Cubic CaAg3AlTe4 from first principles

The formula and the starting structure were drawn at random, so another structure may well be more stable.

How was it computed?
The geometry is from r2SCAN (VASP, 450 eV cutoff) under symmetry constraints. Single-point runs followed with the hybrid r2SCANh (VASP). Values from PBEsol (VASP) and the machine-learned potential PET-MAD-S 1.6 follow a separate relaxation.

Computing times, on virtual CPUs of a shared Intel Xeon server
Method | k-points | One run
r2SCAN (VASP) | 4×4×4 | not given
r2SCAN (GPAW) | 4×4×4 | 4.2 min on 8 CPUs
PBEsol (VASP) | 4×4×4 | not given
rSCAN (GPAW) | 4×4×4 | 5.2 min on 4 CPUs
r2SCANh (VASP) | 2×2×2 | not given
PET-MAD-S 1.6 | n/a | under 1 s on 1 CPU
One run is the wall time to compute the 9-atom cell from scratch, at fixed geometry with those k-points, plus any analysis of its bands, orbitals and charges, which differs between methods.

Spin-orbit coupling is left out of the properties listed below, though the crystal holds Te.

Where are the atoms?
data_CaAg3AlTe4
_symmetry_space_group_name_H-M 'P-43m'
_symmetry_Int_Tables_number 215
_cell_length_a 6.473
_cell_length_b 6.473
_cell_length_c 6.473
_cell_angle_alpha 90
_cell_angle_beta 90
_cell_angle_gamma 90
loop_
_atom_site_label
_atom_site_fract_x
_atom_site_fract_y
_atom_site_fract_z
Al1 0.5 0.5 0.5
Ca1 0 0 0
Ag1 0 0 0.5
Te1 0.2659 0.2659 0.2659

Al has 4 Te at 2.63 Å.

What does the calculation predict?
Band gap (eV): r2SCAN gives 1.21, r2SCANh gives 1.73, PBEsol gives 0.78
Formation energy (eV/atom): r2SCAN gives −0.507, PBEsol gives −0.376, PET-MAD-S 1.6 gives −0.506
Volume per atom (Å³): r2SCAN gives 30.14, PBEsol gives 29.16, PET-MAD-S 1.6 gives 30.10
Bulk modulus (GPa): r2SCAN gives 47, PBEsol gives 49, PET-MAD-S 1.6 gives 46
Harmonic-mean electron mass (m_e): PBEsol gives 0.104
Harmonic-mean hole mass (m_e): r2SCAN gives 0.34, PBEsol gives 0.25

In r2SCAN the gap is direct; the valence edge is mainly Te p and Ag d; the conduction edge is mainly Te s and Ag s.

What is known of its stability?
At 0 K, PBEsol finds no imaginary vibration at the zone centre, though PET-MAD-S 1.6 finds a vibration that is very soft or unstable.